Relaxed structures: Pnma SrGd2O4(001) on Fm-3m CsH(100)

3 cells of SrGd2O4(001) on 5 of CsH(100), with [010] along [01-3]; the film is strained by −0.7% and −3.5% in the plane and +1.8% along its normal. The learned potential PET-MAD placed the film on the substrate, for up to three pairs of terminations. DFT then relaxed up to 6 Å on each side of the interface, with the rest of the substrate held and the rest of the film rigid, and the same atoms of each slab alone.

The interface (30 Cs, 48 Gd, 30 H, 96 O and 24 Sr atoms), relaxed in r2SCAN+rVV10:
228
Lattice="4.4652 8.9303 0 -8.9303 4.4652 0 0 0 56" pbc="T T F"
Cs -2.233 2.231 7.291
Cs -6.698 6.696 7.291
Cs -2.233 6.696 7.291
Cs 2.232 6.696 7.291
Cs -2.233 11.161 7.291
H -4.47 4.459 7.356
H -0.005 4.459 7.356
H -4.47 8.924 7.356
H -0.005 8.924 7.356
H 4.46 8.924 7.356
H -2.241 2.231 10.432
Cs -8.919 4.474 10.446
Cs -4.454 4.474 10.446
Cs 0.012 4.474 10.446
H -6.706 6.696 10.432
H -2.241 6.696 10.432
H 2.224 6.696 10.432
Cs -4.454 8.939 10.446
Cs 0.012 8.939 10.446
H -2.241 11.161 10.432
H 0 0 13.611
Cs -2.233 2.233 13.611
H -4.465 4.465 13.611
H 0 4.465 13.611
Cs -6.698 6.698 13.611
Cs -2.233 6.698 13.611
Cs 2.233 6.698 13.611
H -4.465 8.93 13.611
H 0 8.93 13.611
Cs -2.233 11.163 13.611
Cs 0 0 16.769
H -2.233 2.233 16.769
Cs -4.465 4.465 16.769
Cs 0 4.465 16.769
H -6.698 6.698 16.769
H -2.233 6.698 16.769
H 2.233 6.698 16.769
Cs -4.465 8.93 16.769
Cs 0 8.93 16.769
H -2.233 11.163 16.769
Cs -2.272 2.356 19.759
Cs -2.257 6.661 19.788
H -4.587 4.515 19.878
H 0.103 4.484 19.887
Cs 2.241 6.739 19.94
H 0.001 8.887 19.89
Cs -2.132 11.163 19.984
H -8.908 4.506 20.105
Cs -6.65 6.752 20.064
H -4.454 9.03 20.108
H -2.879 2.164 22.512
H -2.318 6.645 22.625
Cs -0.315 4.522 23.129
Cs -0.646 0.526 23.218
Cs -0.044 8.621 23.298
Cs -4.042 8.848 23.443
Cs -4.321 4.477 23.463
H -6.93 7.086 24.228
H 2.944 6.412 24.294
H -3.144 11.649 24.712
O -1.175 3.013 25.593
O 0.197 6.005 25.628
O 1.765 8.973 25.593
O -1.723 8.861 26.034
O -4.689 2.93 26.104
O -3.253 5.868 26.088
Sr 2.272 4.958 26.299
Sr 3.762 7.854 26.349
Sr 0.863 2.03 26.474
Gd -2.774 1.933 26.676
Gd -1.333 4.914 26.719
Gd 0.193 7.899 26.738
Gd -2.134 10.941 26.677
Gd -3.419 7.846 27.047
Gd -4.974 4.899 27.052
O -4.305 10.007 27.1
O -7.214 4.264 27.157
O -5.685 7.144 27.199
O -0.918 1.004 27.974
O 0.556 3.987 27.986
O 2.066 6.932 27.966
O -1.158 6.715 28.332
O -2.624 3.713 28.358
O 0.449 9.624 28.37
O -2.258 10.971 29.005
O -5.193 5.01 29.218
O -3.697 7.981 29.218
Gd -0.779 2.785 29.488
Gd -7.381 4.224 29.493
Gd 0.726 5.763 29.478
Gd -5.898 7.227 29.522
Gd 2.236 8.731 29.48
Gd -4.394 10.186 29.47
Sr -4.382 2.706 29.967
Sr -1.383 8.716 29.992
Sr -2.889 5.711 30.05
O -7.821 6.316 30.354
O -6.332 9.303 30.363
O -4.817 12.247 30.36
O -2.083 1.577 30.806
O -0.603 4.57 30.795
O 0.886 7.541 30.794
O -6.564 3.83 31.587
O -5.075 6.807 31.587
O -3.587 9.784 31.587
O -3.369 4.078 32.041
O -1.881 7.055 32.041
O -0.392 10.032 32.041
Sr 0.051 0.525 32.39
Sr 1.54 3.502 32.39
Sr 3.028 6.478 32.39
Gd -2.911 1.966 32.871
Gd -1.422 4.943 32.871
Gd -5.24 5.027 32.891
Gd 0.066 7.92 32.871
Gd -3.752 8.004 32.891
Gd -2.263 10.981 32.891
O -0.798 2.816 33.286
O 0.69 5.793 33.286
O 2.179 8.77 33.286
O -7.076 5.904 33.995
O -5.588 8.88 33.995
O -4.1 11.857 33.995
O -5.529 3.345 34.479
O -4.041 6.322 34.479
O -2.553 9.299 34.479
O -2.88 1.964 35.187
O -1.391 4.94 35.187
O 0.097 7.917 35.187
Gd -0.767 2.813 35.603
Gd -7.367 4.219 35.581
Gd 0.721 5.79 35.603
Gd -5.878 7.195 35.581
Gd 2.21 8.766 35.603
Gd -4.39 10.172 35.581
Sr -3.727 4.26 36.084
Sr -2.239 7.237 36.084
Sr -0.751 10.214 36.084
O -0.308 0.701 36.432
O 1.181 3.678 36.432
O 2.669 6.655 36.432
O -6.044 5.416 36.886
O -4.555 8.393 36.886
O -3.067 11.37 36.886
O -1.581 3.186 37.681
O -0.092 6.162 37.681
O 1.396 9.139 37.681
O -4.773 2.935 38.14
O -3.284 5.912 38.14
O -1.796 8.889 38.14
Sr 0.738 2.028 38.486
Sr 2.227 5.005 38.486
Sr 3.715 7.982 38.486
Gd -2.901 1.985 38.988
Gd -5.231 5.046 38.966
Gd -1.413 4.962 38.988
Gd 0.075 7.939 38.988
Gd -3.743 8.023 38.966
Gd -2.255 11 38.966
O -7.345 4.197 39.383
O -5.856 7.174 39.383
O -4.368 10.151 39.383
O -1.065 1.111 40.09
O 0.424 4.088 40.09
O 1.912 7.065 40.09
O -2.61 3.669 40.574
O -1.121 6.646 40.574
O 0.367 9.623 40.574
O -5.261 5.05 41.282
O -3.773 8.027 41.282
O -2.285 11.004 41.282
Gd -0.774 2.794 41.677
Gd -7.374 4.202 41.698
Gd 0.714 5.771 41.677
Gd -5.886 7.178 41.698
Gd 2.203 8.748 41.677
Gd -4.398 10.155 41.698
Sr -4.414 2.754 42.179
Sr -2.925 5.731 42.179
Sr -1.437 8.708 42.179
O -7.833 6.312 42.528
O -6.344 9.289 42.528
O -4.856 12.265 42.528
O -2.1 1.598 42.981
O -0.611 4.575 42.981
O 0.877 7.552 42.981
O -6.564 3.83 43.778
O -5.075 6.807 43.778
O -3.587 9.784 43.778
O -3.322 4.07 44.201
O -1.834 7.047 44.201
O -0.346 10.024 44.201
Sr 0.115 0.492 44.611
Sr 1.603 3.468 44.611
Sr 3.092 6.445 44.611
Gd -2.917 2.008 45.035
Gd -5.226 5.022 45.044
Gd -1.429 4.985 45.035
Gd -3.738 7.998 45.044
Gd 0.059 7.961 45.035
Gd -2.249 10.975 45.044
O -0.789 2.803 45.436
O 0.7 5.779 45.436
O 2.188 8.756 45.436
O -7.001 5.909 46.133
O -5.512 8.885 46.133
O -4.024 11.862 46.133
O -5.32 3.211 46.471
O -3.832 6.187 46.471
O -2.344 9.164 46.471
O -2.788 1.945 47.5
O -1.3 4.921 47.5
O 0.189 7.898 47.5
Gd -0.554 2.685 47.594
Gd 0.935 5.661 47.594
Gd 2.423 8.638 47.594
Gd -7.246 4.174 47.829
Gd -5.758 7.151 47.829
Gd -4.269 10.128 47.829
Sr -3.683 4.255 48.011
Sr -2.194 7.231 48.011
Sr -0.706 10.208 48.011
O -0.245 0.67 48.236
O 1.243 3.647 48.236
O 2.732 6.623 48.236
O -5.634 5.229 48.768
O -4.146 8.206 48.768
O -2.657 11.182 48.768

The strained slab of Pnma SrGd2O4(001) alone (48 Gd, 96 O and 24 Sr atoms), relaxed in r2SCAN+rVV10:
168
Lattice="4.4652 8.9303 0 -8.9303 4.4652 0 0 0 36" pbc="T T F"
O -1.061 2.947 6.428
O 0.427 5.923 6.428
O 1.916 8.9 6.428
O -4.634 2.873 6.863
O -3.146 5.85 6.863
O -1.658 8.827 6.863
Sr 0.87 1.981 7.213
Sr 2.358 4.958 7.213
Sr 3.847 7.935 7.213
Gd -2.717 1.914 7.362
Gd -1.229 4.891 7.362
Gd 0.259 7.868 7.362
Gd -4.91 4.872 7.641
Gd -3.422 7.848 7.641
Gd -1.934 10.825 7.641
O -7.177 4.144 7.735
O -5.688 7.121 7.735
O -4.2 10.098 7.735
O -0.769 0.94 8.76
O 0.719 3.917 8.76
O 2.208 6.893 8.76
O -2.528 3.68 9.073
O -1.04 6.657 9.073
O 0.449 9.633 9.073
O -5.177 5.005 9.829
O -3.689 7.982 9.829
O -2.201 10.959 9.829
Gd -0.726 2.778 10.203
Gd -7.355 4.234 10.199
Gd 0.762 5.755 10.203
Gd -5.867 7.21 10.199
Gd 2.25 8.732 10.203
Gd -4.379 10.187 10.199
Sr -4.325 2.719 10.687
Sr -2.837 5.696 10.687
Sr -1.349 8.673 10.687
O -7.757 6.295 11.077
O -6.269 9.272 11.077
O -4.78 12.248 11.077
O -2.036 1.573 11.514
O -0.548 4.55 11.514
O 0.941 7.526 11.514
O -6.529 3.822 12.284
O -5.041 6.799 12.284
O -3.553 9.776 12.284
O -3.335 4.07 12.738
O -1.847 7.047 12.738
O -0.358 10.024 12.738
Sr 0.086 0.517 13.086
Sr 1.574 3.494 13.086
Sr 3.062 6.47 13.086
Gd -2.876 1.958 13.567
Gd -1.388 4.935 13.567
Gd -5.206 5.019 13.588
Gd 0.1 7.912 13.567
Gd -3.717 7.996 13.588
Gd -2.229 10.973 13.588
O -0.763 2.808 13.983
O 0.725 5.785 13.983
O 2.213 8.762 13.983
O -7.042 5.896 14.691
O -5.554 8.872 14.691
O -4.065 11.849 14.691
O -5.495 3.337 15.175
O -4.007 6.314 15.175
O -2.518 9.291 15.175
O -2.845 1.955 15.883
O -1.357 4.932 15.883
O 0.132 7.909 15.883
Gd -0.733 2.805 16.3
Gd -7.332 4.21 16.278
Gd 0.756 5.782 16.3
Gd -5.844 7.187 16.278
Gd 2.244 8.758 16.3
Gd -4.356 10.164 16.278
Sr -3.693 4.252 16.78
Sr -2.205 7.229 16.78
Sr -0.716 10.206 16.78
O -0.273 0.693 17.128
O 1.215 3.67 17.128
O 2.703 6.647 17.128
O -6.009 5.408 17.583
O -4.521 8.385 17.583
O -3.032 11.362 17.583
O -1.546 3.178 18.378
O -0.058 6.154 18.378
O 1.43 9.131 18.378
O -4.738 2.927 18.836
O -3.25 5.904 18.836
O -1.762 8.881 18.836
Sr 0.773 2.02 19.182
Sr 2.261 4.997 19.182
Sr 3.749 7.973 19.182
Gd -2.867 1.977 19.684
Gd -5.197 5.038 19.663
Gd -1.378 4.954 19.684
Gd 0.11 7.931 19.684
Gd -3.709 8.015 19.663
Gd -2.22 10.992 19.663
O -7.31 4.189 20.079
O -5.822 7.166 20.079
O -4.333 10.143 20.079
O -1.03 1.103 20.786
O 0.458 4.08 20.786
O 1.946 7.057 20.786
O -2.576 3.661 21.271
O -1.087 6.638 21.271
O 0.401 9.615 21.271
O -5.227 5.042 21.978
O -3.739 8.019 21.978
O -2.25 10.996 21.978
Gd -0.74 2.786 22.373
Gd -7.34 4.194 22.395
Gd 0.748 5.763 22.373
Gd -5.852 7.17 22.395
Gd 2.237 8.739 22.373
Gd -4.363 10.147 22.395
Sr -4.379 2.746 22.875
Sr -2.891 5.723 22.875
Sr -1.402 8.7 22.875
O -7.798 6.304 23.224
O -6.31 9.28 23.224
O -4.822 12.257 23.224
O -2.065 1.59 23.677
O -0.577 4.567 23.677
O 0.911 7.544 23.677
O -6.529 3.822 24.475
O -5.041 6.799 24.475
O -3.553 9.776 24.475
O -3.288 4.062 24.897
O -1.8 7.039 24.897
O -0.311 10.016 24.897
Sr 0.149 0.483 25.307
Sr 1.638 3.46 25.307
Sr 3.126 6.437 25.307
Gd -2.883 2 25.731
Gd -5.192 5.014 25.74
Gd -1.395 4.976 25.731
Gd -3.704 7.99 25.74
Gd 0.094 7.953 25.731
Gd -2.215 10.967 25.74
O -0.754 2.795 26.132
O 0.734 5.771 26.132
O 2.223 8.748 26.132
O -6.966 5.901 26.829
O -5.478 8.877 26.829
O -3.99 11.854 26.829
O -5.286 3.203 27.167
O -3.798 6.179 27.167
O -2.309 9.156 27.167
O -2.754 1.937 28.196
O -1.265 4.913 28.196
O 0.223 7.89 28.196
Gd -0.519 2.677 28.291
Gd 0.969 5.653 28.291
Gd 2.457 8.63 28.291
Gd -7.212 4.166 28.525
Gd -5.723 7.143 28.525
Gd -4.235 10.12 28.525
Sr -3.648 4.247 28.708
Sr -2.16 7.223 28.708
Sr -0.672 10.2 28.708
O -0.211 0.662 28.932
O 1.278 3.639 28.932
O 2.766 6.615 28.932
O -5.6 5.221 29.464
O -4.111 8.198 29.464
O -2.623 11.174 29.464
